Relaxed structures from a DFT study of an adlayer of SiF on Ir(111)

They can include metastable forms and reference structures, such as a clean host or a free molecule. Learned potentials proposed many of the starting structures, and made any amorphous part.

A slab (FIr96Si), relaxed in rev-vdW-DF2 with the first 64 atoms held:
98
Lattice="10.9144 0 0 -5.4572 9.4522 0 0 0 27.5" pbc="T T F"
Ir 1.364 0.788 6
Ir 4.093 0.788 6
Ir 6.822 0.788 6
Ir 9.55 0.788 6
Ir 0 3.151 6
Ir 2.729 3.151 6
Ir 5.457 3.151 6
Ir 8.186 3.151 6
Ir -1.364 5.514 6
Ir 1.364 5.514 6
Ir 4.093 5.514 6
Ir 6.822 5.514 6
Ir -2.729 7.877 6
Ir 0 7.877 6
Ir 2.729 7.877 6
Ir 5.457 7.877 6
Ir 0 0 8.228
Ir 2.729 0 8.228
Ir 5.457 0 8.228
Ir 8.186 0 8.228
Ir -1.364 2.363 8.228
Ir 1.364 2.363 8.228
Ir 4.093 2.363 8.228
Ir 6.822 2.363 8.228
Ir -2.729 4.726 8.228
Ir 0 4.726 8.228
Ir 2.729 4.726 8.228
Ir 5.457 4.726 8.228
Ir -4.093 7.089 8.228
Ir -1.364 7.089 8.228
Ir 1.364 7.089 8.228
Ir 4.093 7.089 8.228
Ir 0 1.575 10.456
Ir 2.729 1.575 10.456
Ir 5.457 1.575 10.456
Ir 8.186 1.575 10.456
Ir -1.364 3.938 10.456
Ir 1.364 3.938 10.456
Ir 4.093 3.938 10.456
Ir 6.822 3.938 10.456
Ir -2.729 6.301 10.456
Ir 0 6.301 10.456
Ir 2.729 6.301 10.456
Ir 5.457 6.301 10.456
Ir -4.093 8.665 10.456
Ir -1.364 8.665 10.456
Ir 1.364 8.665 10.456
Ir 4.093 8.665 10.456
Ir 1.364 0.788 12.684
Ir 4.093 0.788 12.684
Ir 6.822 0.788 12.684
Ir 9.55 0.788 12.684
Ir 0 3.151 12.684
Ir 2.729 3.151 12.684
Ir 5.457 3.151 12.684
Ir 8.186 3.151 12.684
Ir -1.364 5.514 12.684
Ir 1.364 5.514 12.684
Ir 4.093 5.514 12.684
Ir 6.822 5.514 12.684
Ir -2.729 7.877 12.684
Ir 0 7.877 12.684
Ir 2.729 7.877 12.684
Ir 5.457 7.877 12.684
Ir -1.359 2.356 14.894
Ir 1.366 2.362 14.904
Ir 4.097 2.369 14.901
Ir 6.828 2.362 14.906
Ir -2.725 4.724 14.895
Ir 0.008 4.725 14.894
Ir 2.747 4.734 14.906
Ir 5.456 4.733 14.899
Ir -1.361 7.084 14.906
Ir 1.379 7.091 14.901
Ir 4.097 7.087 14.92
Ir 6.815 7.087 14.899
Ir -2.732 9.446 14.901
Ir 0.008 9.448 14.905
Ir 2.734 9.438 14.901
Ir 5.46 9.433 14.906
Ir 0.015 1.578 17.082
Ir 2.74 1.569 17.08
Ir 5.467 1.571 17.081
Ir 8.198 1.58 17.081
Ir -1.348 3.929 17.075
Ir 1.369 3.924 17.082
Ir 4.107 3.903 17.079
Ir 6.842 3.921 17.084
Ir -2.704 6.292 17.084
Ir 0.002 6.288 17.081
Ir -4.055 8.67 17.079
Ir -1.356 8.659 17.081
Ir 1.347 8.675 17.079
Ir 5.554 6.246 17.158
Ir 2.663 6.257 17.154
Ir 4.098 8.743 17.154
Si 4.116 7.076 18.786
F 4.118 7.075 20.379

A slab (FIr96Si), relaxed in rev-vdW-DF2 with the first 64 atoms held:
98
Lattice="10.9144 0 0 -5.4572 9.4522 0 0 0 27.5" pbc="T T F"
Ir 1.364 0.788 6
Ir 4.093 0.788 6
Ir 6.822 0.788 6
Ir 9.55 0.788 6
Ir 0 3.151 6
Ir 2.729 3.151 6
Ir 5.457 3.151 6
Ir 8.186 3.151 6
Ir -1.364 5.514 6
Ir 1.364 5.514 6
Ir 4.093 5.514 6
Ir 6.822 5.514 6
Ir -2.729 7.877 6
Ir 0 7.877 6
Ir 2.729 7.877 6
Ir 5.457 7.877 6
Ir 0 0 8.228
Ir 2.729 0 8.228
Ir 5.457 0 8.228
Ir 8.186 0 8.228
Ir -1.364 2.363 8.228
Ir 1.364 2.363 8.228
Ir 4.093 2.363 8.228
Ir 6.822 2.363 8.228
Ir -2.729 4.726 8.228
Ir 0 4.726 8.228
Ir 2.729 4.726 8.228
Ir 5.457 4.726 8.228
Ir -4.093 7.089 8.228
Ir -1.364 7.089 8.228
Ir 1.364 7.089 8.228
Ir 4.093 7.089 8.228
Ir 0 1.575 10.456
Ir 2.729 1.575 10.456
Ir 5.457 1.575 10.456
Ir 8.186 1.575 10.456
Ir -1.364 3.938 10.456
Ir 1.364 3.938 10.456
Ir 4.093 3.938 10.456
Ir 6.822 3.938 10.456
Ir -2.729 6.301 10.456
Ir 0 6.301 10.456
Ir 2.729 6.301 10.456
Ir 5.457 6.301 10.456
Ir -4.093 8.665 10.456
Ir -1.364 8.665 10.456
Ir 1.364 8.665 10.456
Ir 4.093 8.665 10.456
Ir 1.364 0.788 12.684
Ir 4.093 0.788 12.684
Ir 6.822 0.788 12.684
Ir 9.55 0.788 12.684
Ir 0 3.151 12.684
Ir 2.729 3.151 12.684
Ir 5.457 3.151 12.684
Ir 8.186 3.151 12.684
Ir -1.364 5.514 12.684
Ir 1.364 5.514 12.684
Ir 4.093 5.514 12.684
Ir 6.822 5.514 12.684
Ir -2.729 7.877 12.684
Ir 0 7.877 12.684
Ir 2.729 7.877 12.684
Ir 5.457 7.877 12.684
Ir -1.358 2.361 14.884
Ir 1.364 2.366 14.904
Ir 4.098 2.36 14.894
Ir 6.833 2.368 14.904
Ir -2.712 4.731 14.919
Ir -0.005 4.729 14.917
Ir 2.726 4.725 14.904
Ir 5.471 4.726 14.903
Ir -4.093 7.09 14.887
Ir -1.36 7.072 14.919
Ir 1.369 7.085 14.884
Ir 4.096 7.087 14.905
Ir -2.721 9.441 14.903
Ir 0.001 9.44 14.904
Ir -5.453 9.451 14.905
Ir 2.732 9.45 14.905
Ir 0.011 1.563 17.079
Ir 2.742 1.567 17.079
Ir 5.472 1.567 17.081
Ir 8.2 1.566 17.079
Ir 1.407 3.914 17.093
Ir 4.107 3.931 17.079
Ir 6.803 3.916 17.089
Ir 2.745 6.298 17.079
Ir 5.464 6.297 17.078
Ir -4.085 8.661 17.078
Ir -1.354 8.691 17.089
Ir 1.379 8.657 17.078
Ir 4.1 8.661 17.084
Ir -1.347 3.875 17.169
Ir -2.771 6.326 17.176
Ir 0.064 6.318 17.169
Si -1.357 5.51 18.838
F -1.355 5.51 20.431

A slab (F4Ir96Si4), relaxed in rev-vdW-DF2 with the first 64 atoms held:
104
Lattice="10.9144 0 0 -5.4572 9.4522 0 0 0 27.5" pbc="T T F"
Ir 1.364 0.788 6
Ir 4.093 0.788 6
Ir 6.822 0.788 6
Ir 9.55 0.788 6
Ir 0 3.151 6
Ir 2.729 3.151 6
Ir 5.457 3.151 6
Ir 8.186 3.151 6
Ir -1.364 5.514 6
Ir 1.364 5.514 6
Ir 4.093 5.514 6
Ir 6.822 5.514 6
Ir -2.729 7.877 6
Ir 0 7.877 6
Ir 2.729 7.877 6
Ir 5.457 7.877 6
Ir 0 0 8.228
Ir 2.729 0 8.228
Ir 5.457 0 8.228
Ir 8.186 0 8.228
Ir -1.364 2.363 8.228
Ir 1.364 2.363 8.228
Ir 4.093 2.363 8.228
Ir 6.822 2.363 8.228
Ir -2.729 4.726 8.228
Ir 0 4.726 8.228
Ir 2.729 4.726 8.228
Ir 5.457 4.726 8.228
Ir -4.093 7.089 8.228
Ir -1.364 7.089 8.228
Ir 1.364 7.089 8.228
Ir 4.093 7.089 8.228
Ir 0 1.575 10.456
Ir 2.729 1.575 10.456
Ir 5.457 1.575 10.456
Ir 8.186 1.575 10.456
Ir -1.364 3.938 10.456
Ir 1.364 3.938 10.456
Ir 4.093 3.938 10.456
Ir 6.822 3.938 10.456
Ir -2.729 6.301 10.456
Ir 0 6.301 10.456
Ir 2.729 6.301 10.456
Ir 5.457 6.301 10.456
Ir -4.093 8.665 10.456
Ir -1.364 8.665 10.456
Ir 1.364 8.665 10.456
Ir 4.093 8.665 10.456
Ir 1.364 0.788 12.684
Ir 4.093 0.788 12.684
Ir 6.822 0.788 12.684
Ir 9.55 0.788 12.684
Ir 0 3.151 12.684
Ir 2.729 3.151 12.684
Ir 5.457 3.151 12.684
Ir 8.186 3.151 12.684
Ir -1.364 5.514 12.684
Ir 1.364 5.514 12.684
Ir 4.093 5.514 12.684
Ir 6.822 5.514 12.684
Ir -2.729 7.877 12.684
Ir 0 7.877 12.684
Ir 2.729 7.877 12.684
Ir 5.457 7.877 12.684
Ir -1.36 2.369 14.895
Ir 1.369 2.36 14.932
Ir 4.098 2.369 14.894
Ir 6.826 2.36 14.932
Ir -2.71 4.715 14.901
Ir -0.004 4.718 14.895
Ir 2.747 4.715 14.901
Ir 5.454 4.719 14.895
Ir -4.088 7.095 14.894
Ir -1.36 7.086 14.932
Ir 1.369 7.095 14.894
Ir 4.097 7.086 14.932
Ir -5.439 9.441 14.902
Ir -2.732 9.445 14.894
Ir 0.018 9.441 14.901
Ir 2.725 9.445 14.894
Ir -1.353 3.932 17.062
Ir 4.104 3.931 17.062
Ir -4.082 8.658 17.062
Ir 1.376 8.658 17.062
Ir -0.04 1.539 17.152
Ir 2.797 1.536 17.155
Ir 5.417 1.539 17.152
Ir 8.254 1.536 17.156
Ir 1.375 3.99 17.152
Ir 6.832 3.991 17.153
Ir -2.769 6.265 17.152
Ir 0.068 6.261 17.155
Ir 2.688 6.265 17.153
Ir 5.526 6.262 17.156
Ir -1.353 8.717 17.152
Ir 4.104 8.716 17.153
Si 1.381 2.352 18.807
Si 6.839 2.353 18.808
Si -1.347 7.079 18.807
Si 4.11 7.077 18.808
F 1.383 2.352 20.4
F 6.839 2.352 20.4
F -1.346 7.079 20.4
F 4.11 7.078 20.4

A slab (F4Ir96Si4), relaxed in rev-vdW-DF2 with the first 64 atoms held:
104
Lattice="10.9144 0 0 -5.4572 9.4522 0 0 0 27.5" pbc="T T F"
Ir 1.364 0.788 6
Ir 4.093 0.788 6
Ir 6.822 0.788 6
Ir 9.55 0.788 6
Ir 0 3.151 6
Ir 2.729 3.151 6
Ir 5.457 3.151 6
Ir 8.186 3.151 6
Ir -1.364 5.514 6
Ir 1.364 5.514 6
Ir 4.093 5.514 6
Ir 6.822 5.514 6
Ir -2.729 7.877 6
Ir 0 7.877 6
Ir 2.729 7.877 6
Ir 5.457 7.877 6
Ir 0 0 8.228
Ir 2.729 0 8.228
Ir 5.457 0 8.228
Ir 8.186 0 8.228
Ir -1.364 2.363 8.228
Ir 1.364 2.363 8.228
Ir 4.093 2.363 8.228
Ir 6.822 2.363 8.228
Ir -2.729 4.726 8.228
Ir 0 4.726 8.228
Ir 2.729 4.726 8.228
Ir 5.457 4.726 8.228
Ir -4.093 7.089 8.228
Ir -1.364 7.089 8.228
Ir 1.364 7.089 8.228
Ir 4.093 7.089 8.228
Ir 0 1.575 10.456
Ir 2.729 1.575 10.456
Ir 5.457 1.575 10.456
Ir 8.186 1.575 10.456
Ir -1.364 3.938 10.456
Ir 1.364 3.938 10.456
Ir 4.093 3.938 10.456
Ir 6.822 3.938 10.456
Ir -2.729 6.301 10.456
Ir 0 6.301 10.456
Ir 2.729 6.301 10.456
Ir 5.457 6.301 10.456
Ir -4.093 8.665 10.456
Ir -1.364 8.665 10.456
Ir 1.364 8.665 10.456
Ir 4.093 8.665 10.456
Ir 1.364 0.788 12.684
Ir 4.093 0.788 12.684
Ir 6.822 0.788 12.684
Ir 9.55 0.788 12.684
Ir 0 3.151 12.684
Ir 2.729 3.151 12.684
Ir 5.457 3.151 12.684
Ir 8.186 3.151 12.684
Ir -1.364 5.514 12.684
Ir 1.364 5.514 12.684
Ir 4.093 5.514 12.684
Ir 6.822 5.514 12.684
Ir -2.729 7.877 12.684
Ir 0 7.877 12.684
Ir 2.729 7.877 12.684
Ir 5.457 7.877 12.684
Ir 2.715 0.002 14.883
Ir 5.482 0.003 14.889
Ir 8.204 0.006 14.927
Ir 10.91 0.003 14.934
Ir 9.554 2.345 14.927
Ir 1.367 2.36 14.911
Ir 4.096 2.37 14.908
Ir 6.822 2.363 14.906
Ir -0.004 4.706 14.887
Ir 2.744 4.718 14.916
Ir 5.452 4.72 14.908
Ir 8.195 4.703 14.89
Ir -1.362 7.088 14.902
Ir 1.38 7.102 14.887
Ir 4.097 7.088 14.91
Ir 6.813 7.1 14.884
Ir 2.8 1.515 17.144
Ir 5.413 1.524 17.139
Ir 4.097 3.936 17.079
Ir -1.358 3.992 17.068
Ir 1.352 4.007 17.139
Ir 6.843 4.003 17.139
Ir -2.706 6.301 17.075
Ir 0 6.302 17.071
Ir 2.664 6.278 17.139
Ir 5.545 6.27 17.144
Ir -4.025 8.625 17.067
Ir -1.352 8.645 17.075
Ir 1.321 8.632 17.067
Ir 0.025 1.572 17.272
Ir 8.182 1.578 17.279
Ir 4.109 8.644 17.273
Si 1.549 2.455 18.834
Si 6.664 2.454 18.843
Si 4.107 6.884 18.835
Si 9.559 0.783 18.948
F 1.566 2.467 20.429
F 6.647 2.464 20.437
F 4.104 6.862 20.43
F 9.559 0.783 20.539

A slab (F4Ir96Si4), relaxed in rev-vdW-DF2 with the first 64 atoms held:
104
Lattice="10.9144 0 0 -5.4572 9.4522 0 0 0 27.5" pbc="T T F"
Ir 1.364 0.788 6
Ir 4.093 0.788 6
Ir 6.822 0.788 6
Ir 9.55 0.788 6
Ir 0 3.151 6
Ir 2.729 3.151 6
Ir 5.457 3.151 6
Ir 8.186 3.151 6
Ir -1.364 5.514 6
Ir 1.364 5.514 6
Ir 4.093 5.514 6
Ir 6.822 5.514 6
Ir -2.729 7.877 6
Ir 0 7.877 6
Ir 2.729 7.877 6
Ir 5.457 7.877 6
Ir 0 0 8.228
Ir 2.729 0 8.228
Ir 5.457 0 8.228
Ir 8.186 0 8.228
Ir -1.364 2.363 8.228
Ir 1.364 2.363 8.228
Ir 4.093 2.363 8.228
Ir 6.822 2.363 8.228
Ir -2.729 4.726 8.228
Ir 0 4.726 8.228
Ir 2.729 4.726 8.228
Ir 5.457 4.726 8.228
Ir -4.093 7.089 8.228
Ir -1.364 7.089 8.228
Ir 1.364 7.089 8.228
Ir 4.093 7.089 8.228
Ir 0 1.575 10.456
Ir 2.729 1.575 10.456
Ir 5.457 1.575 10.456
Ir 8.186 1.575 10.456
Ir -1.364 3.938 10.456
Ir 1.364 3.938 10.456
Ir 4.093 3.938 10.456
Ir 6.822 3.938 10.456
Ir -2.729 6.301 10.456
Ir 0 6.301 10.456
Ir 2.729 6.301 10.456
Ir 5.457 6.301 10.456
Ir -4.093 8.665 10.456
Ir -1.364 8.665 10.456
Ir 1.364 8.665 10.456
Ir 4.093 8.665 10.456
Ir 1.364 0.788 12.684
Ir 4.093 0.788 12.684
Ir 6.822 0.788 12.684
Ir 9.55 0.788 12.684
Ir 0 3.151 12.684
Ir 2.729 3.151 12.684
Ir 5.457 3.151 12.684
Ir 8.186 3.151 12.684
Ir -1.364 5.514 12.684
Ir 1.364 5.514 12.684
Ir 4.093 5.514 12.684
Ir 6.822 5.514 12.684
Ir -2.729 7.877 12.684
Ir 0 7.877 12.684
Ir 2.729 7.877 12.684
Ir 5.457 7.877 12.684
Ir 0.002 0.004 14.895
Ir -1.357 2.359 14.92
Ir 1.362 2.359 14.895
Ir 4.111 2.353 14.912
Ir 6.824 2.367 14.895
Ir 0.018 4.716 14.912
Ir 2.731 4.73 14.895
Ir 5.464 4.722 14.92
Ir 8.183 4.722 14.895
Ir -4.075 7.079 14.912
Ir -1.362 7.093 14.895
Ir 1.371 7.085 14.92
Ir 4.091 7.085 14.895
Ir -2.722 9.448 14.92
Ir -0.002 9.448 14.895
Ir 2.746 9.442 14.912
Ir 5.486 1.559 17.07
Ir 1.393 3.922 17.07
Ir -2.7 6.285 17.07
Ir 4.121 8.648 17.07
Ir 0.058 1.542 17.157
Ir 8.138 1.538 17.154
Ir 2.737 1.635 17.154
Ir 4.045 3.901 17.154
Ir 6.879 3.905 17.157
Ir -1.356 3.999 17.154
Ir -0.048 6.264 17.154
Ir 2.786 6.268 17.157
Ir 5.466 6.362 17.154
Ir -4.141 8.627 17.154
Ir -1.307 8.631 17.157
Ir 1.373 8.725 17.154
Si -1.362 2.362 18.809
Si 5.459 4.725 18.809
Si 1.366 7.088 18.809
Si -2.727 9.45 18.809
F -1.357 2.358 20.401
F 5.464 4.722 20.401
F 1.371 7.084 20.401
F -2.722 9.447 20.401

A slab (F4Ir96Si4), relaxed in rev-vdW-DF2 with the first 64 atoms held:
104
Lattice="10.9144 0 0 -5.4572 9.4522 0 0 0 27.5" pbc="T T F"
Ir 1.364 0.788 6
Ir 4.093 0.788 6
Ir 6.822 0.788 6
Ir 9.55 0.788 6
Ir 0 3.151 6
Ir 2.729 3.151 6
Ir 5.457 3.151 6
Ir 8.186 3.151 6
Ir -1.364 5.514 6
Ir 1.364 5.514 6
Ir 4.093 5.514 6
Ir 6.822 5.514 6
Ir -2.729 7.877 6
Ir 0 7.877 6
Ir 2.729 7.877 6
Ir 5.457 7.877 6
Ir 0 0 8.228
Ir 2.729 0 8.228
Ir 5.457 0 8.228
Ir 8.186 0 8.228
Ir -1.364 2.363 8.228
Ir 1.364 2.363 8.228
Ir 4.093 2.363 8.228
Ir 6.822 2.363 8.228
Ir -2.729 4.726 8.228
Ir 0 4.726 8.228
Ir 2.729 4.726 8.228
Ir 5.457 4.726 8.228
Ir -4.093 7.089 8.228
Ir -1.364 7.089 8.228
Ir 1.364 7.089 8.228
Ir 4.093 7.089 8.228
Ir 0 1.575 10.456
Ir 2.729 1.575 10.456
Ir 5.457 1.575 10.456
Ir 8.186 1.575 10.456
Ir -1.364 3.938 10.456
Ir 1.364 3.938 10.456
Ir 4.093 3.938 10.456
Ir 6.822 3.938 10.456
Ir -2.729 6.301 10.456
Ir 0 6.301 10.456
Ir 2.729 6.301 10.456
Ir 5.457 6.301 10.456
Ir -4.093 8.665 10.456
Ir -1.364 8.665 10.456
Ir 1.364 8.665 10.456
Ir 4.093 8.665 10.456
Ir 1.364 0.788 12.684
Ir 4.093 0.788 12.684
Ir 6.822 0.788 12.684
Ir 9.55 0.788 12.684
Ir 0 3.151 12.684
Ir 2.729 3.151 12.684
Ir 5.457 3.151 12.684
Ir 8.186 3.151 12.684
Ir -1.364 5.514 12.684
Ir 1.364 5.514 12.684
Ir 4.093 5.514 12.684
Ir 6.822 5.514 12.684
Ir -2.729 7.877 12.684
Ir 0 7.877 12.684
Ir 2.729 7.877 12.684
Ir 5.457 7.877 12.684
Ir 0.012 0.011 14.891
Ir 2.743 0.017 14.917
Ir 5.47 0.02 14.922
Ir 8.179 0.007 14.908
Ir 4.094 2.348 14.932
Ir 6.828 2.349 14.909
Ir 9.541 2.344 14.931
Ir 1.359 2.356 14.906
Ir -2.717 4.705 14.898
Ir -0.003 4.713 14.905
Ir 2.738 4.711 14.902
Ir 5.452 4.709 14.895
Ir -4.082 7.1 14.881
Ir -1.353 7.087 14.878
Ir 1.376 7.1 14.886
Ir 4.09 7.097 14.893
Ir -0.019 1.549 17.13
Ir -1.36 3.977 17.076
Ir 1.364 4.026 17.148
Ir 4.096 4.001 17.072
Ir 6.827 4.041 17.13
Ir -2.712 6.312 17.057
Ir 0.003 6.303 17.066
Ir 2.736 6.286 17.067
Ir 5.477 6.303 17.066
Ir -4.088 8.617 17.07
Ir 4.197 8.601 17.136
Ir -1.355 8.592 17.163
Ir 1.338 8.592 17.154
Ir 2.728 1.575 17.288
Ir 5.44 1.597 17.258
Ir 8.235 1.589 17.269
Si 1.231 2.469 18.848
Si 2.811 9.254 18.827
Si 4.102 0.634 18.909
Si 6.847 2.571 18.868
F 1.194 2.474 20.442
F 2.804 9.222 20.422
F 4.118 0.628 20.502
F 6.815 2.6 20.461

A slab (F6Ir96Si6), relaxed in rev-vdW-DF2 with the first 64 atoms held:
108
Lattice="10.9144 0 0 -5.4572 9.4522 0 0 0 27.5" pbc="T T F"
Ir 1.364 0.788 6
Ir 4.093 0.788 6
Ir 6.822 0.788 6
Ir 9.55 0.788 6
Ir 0 3.151 6
Ir 2.729 3.151 6
Ir 5.457 3.151 6
Ir 8.186 3.151 6
Ir -1.364 5.514 6
Ir 1.364 5.514 6
Ir 4.093 5.514 6
Ir 6.822 5.514 6
Ir -2.729 7.877 6
Ir 0 7.877 6
Ir 2.729 7.877 6
Ir 5.457 7.877 6
Ir 0 0 8.228
Ir 2.729 0 8.228
Ir 5.457 0 8.228
Ir 8.186 0 8.228
Ir -1.364 2.363 8.228
Ir 1.364 2.363 8.228
Ir 4.093 2.363 8.228
Ir 6.822 2.363 8.228
Ir -2.729 4.726 8.228
Ir 0 4.726 8.228
Ir 2.729 4.726 8.228
Ir 5.457 4.726 8.228
Ir -4.093 7.089 8.228
Ir -1.364 7.089 8.228
Ir 1.364 7.089 8.228
Ir 4.093 7.089 8.228
Ir 0 1.575 10.456
Ir 2.729 1.575 10.456
Ir 5.457 1.575 10.456
Ir 8.186 1.575 10.456
Ir -1.364 3.938 10.456
Ir 1.364 3.938 10.456
Ir 4.093 3.938 10.456
Ir 6.822 3.938 10.456
Ir -2.729 6.301 10.456
Ir 0 6.301 10.456
Ir 2.729 6.301 10.456
Ir 5.457 6.301 10.456
Ir -4.093 8.665 10.456
Ir -1.364 8.665 10.456
Ir 1.364 8.665 10.456
Ir 4.093 8.665 10.456
Ir 1.364 0.788 12.684
Ir 4.093 0.788 12.684
Ir 6.822 0.788 12.684
Ir 9.55 0.788 12.684
Ir 0 3.151 12.684
Ir 2.729 3.151 12.684
Ir 5.457 3.151 12.684
Ir 8.186 3.151 12.684
Ir -1.364 5.514 12.684
Ir 1.364 5.514 12.684
Ir 4.093 5.514 12.684
Ir 6.822 5.514 12.684
Ir -2.729 7.877 12.684
Ir 0 7.877 12.684
Ir 2.729 7.877 12.684
Ir 5.457 7.877 12.684
Ir 2.735 0.002 14.919
Ir 8.192 0.002 14.919
Ir 4.097 2.349 14.929
Ir 9.554 2.349 14.929
Ir 1.367 2.365 14.898
Ir 6.824 2.365 14.898
Ir -2.709 4.716 14.893
Ir -0.005 4.717 14.889
Ir 2.748 4.716 14.893
Ir 5.452 4.717 14.889
Ir -4.089 7.111 14.878
Ir -1.361 7.087 14.901
Ir 1.368 7.111 14.878
Ir 4.097 7.087 14.901
Ir -5.452 9.45 14.926
Ir 0.005 9.45 14.926
Ir -1.355 3.964 17.063
Ir 1.376 3.985 17.119
Ir 4.103 3.964 17.063
Ir 6.833 3.985 17.119
Ir -2.771 6.266 17.132
Ir 0.076 6.258 17.138
Ir 2.687 6.266 17.132
Ir 5.533 6.258 17.138
Ir -4.078 8.619 17.063
Ir 1.38 8.619 17.063
Ir 0.011 1.564 17.258
Ir 2.742 1.565 17.269
Ir 5.468 1.564 17.258
Ir 8.199 1.565 17.269
Ir -1.346 8.628 17.281
Ir 4.111 8.628 17.281
Si -1.347 6.864 18.843
Si 4.11 6.864 18.843
Si 4.106 0.755 18.947
Si 9.564 0.755 18.947
Si 1.375 2.538 18.88
Si 6.832 2.538 18.88
F -1.35 6.842 20.438
F 4.108 6.842 20.438
F 4.107 0.772 20.539
F 9.564 0.772 20.539
F 1.37 2.553 20.476
F 6.827 2.553 20.476

A slab (F6Ir96Si6), relaxed in rev-vdW-DF2 with the first 64 atoms held:
108
Lattice="10.9144 0 0 -5.4572 9.4522 0 0 0 27.5" pbc="T T F"
Ir 1.364 0.788 6
Ir 4.093 0.788 6
Ir 6.822 0.788 6
Ir 9.55 0.788 6
Ir 0 3.151 6
Ir 2.729 3.151 6
Ir 5.457 3.151 6
Ir 8.186 3.151 6
Ir -1.364 5.514 6
Ir 1.364 5.514 6
Ir 4.093 5.514 6
Ir 6.822 5.514 6
Ir -2.729 7.877 6
Ir 0 7.877 6
Ir 2.729 7.877 6
Ir 5.457 7.877 6
Ir 0 0 8.228
Ir 2.729 0 8.228
Ir 5.457 0 8.228
Ir 8.186 0 8.228
Ir -1.364 2.363 8.228
Ir 1.364 2.363 8.228
Ir 4.093 2.363 8.228
Ir 6.822 2.363 8.228
Ir -2.729 4.726 8.228
Ir 0 4.726 8.228
Ir 2.729 4.726 8.228
Ir 5.457 4.726 8.228
Ir -4.093 7.089 8.228
Ir -1.364 7.089 8.228
Ir 1.364 7.089 8.228
Ir 4.093 7.089 8.228
Ir 0 1.575 10.456
Ir 2.729 1.575 10.456
Ir 5.457 1.575 10.456
Ir 8.186 1.575 10.456
Ir -1.364 3.938 10.456
Ir 1.364 3.938 10.456
Ir 4.093 3.938 10.456
Ir 6.822 3.938 10.456
Ir -2.729 6.301 10.456
Ir 0 6.301 10.456
Ir 2.729 6.301 10.456
Ir 5.457 6.301 10.456
Ir -4.093 8.665 10.456
Ir -1.364 8.665 10.456
Ir 1.364 8.665 10.456
Ir 4.093 8.665 10.456
Ir 1.364 0.788 12.684
Ir 4.093 0.788 12.684
Ir 6.822 0.788 12.684
Ir 9.55 0.788 12.684
Ir 0 3.151 12.684
Ir 2.729 3.151 12.684
Ir 5.457 3.151 12.684
Ir 8.186 3.151 12.684
Ir -1.364 5.514 12.684
Ir 1.364 5.514 12.684
Ir 4.093 5.514 12.684
Ir 6.822 5.514 12.684
Ir -2.729 7.877 12.684
Ir 0 7.877 12.684
Ir 2.729 7.877 12.684
Ir 5.457 7.877 12.684
Ir 2.744 -0.001 14.924
Ir -1.36 2.38 14.886
Ir 1.367 2.364 14.889
Ir 4.097 2.361 14.923
Ir 6.825 2.36 14.892
Ir -2.725 4.724 14.932
Ir 0.008 4.728 14.928
Ir 2.733 4.712 14.904
Ir 5.462 4.715 14.902
Ir -4.077 7.08 14.908
Ir -1.361 7.089 14.897
Ir 1.358 7.08 14.907
Ir 4.093 7.097 14.861
Ir -5.434 9.448 14.88
Ir 2.718 9.447 14.879
Ir 0 9.451 14.93
Ir 4.106 8.648 17.047
Ir -0.044 1.524 17.125
Ir 8.265 1.512 17.131
Ir -1.354 3.895 17.067
Ir 4.107 3.953 17.07
Ir 2.796 6.325 17.133
Ir 5.415 6.337 17.142
Ir -4.141 8.659 17.065
Ir 1.436 8.654 17.066
Ir -2.742 6.284 17.248
Ir -1.35 8.659 17.241
Ir 2.732 1.563 17.268
Ir 5.485 1.561 17.262
Ir 1.374 3.936 17.257
Ir 6.836 3.936 17.263
Ir 0.041 6.282 17.261
Si 4.11 0.793 18.937
Si 1.204 2.278 18.88
Si 7.017 2.276 18.876
Si 1.556 5.578 18.902
Si 6.657 5.579 18.898
Si -1.355 7.053 18.911
F 4.11 0.784 20.531
F 1.196 2.277 20.476
F 7.026 2.271 20.472
F 1.548 5.579 20.497
F 6.665 5.586 20.493
F -1.358 7.058 20.506
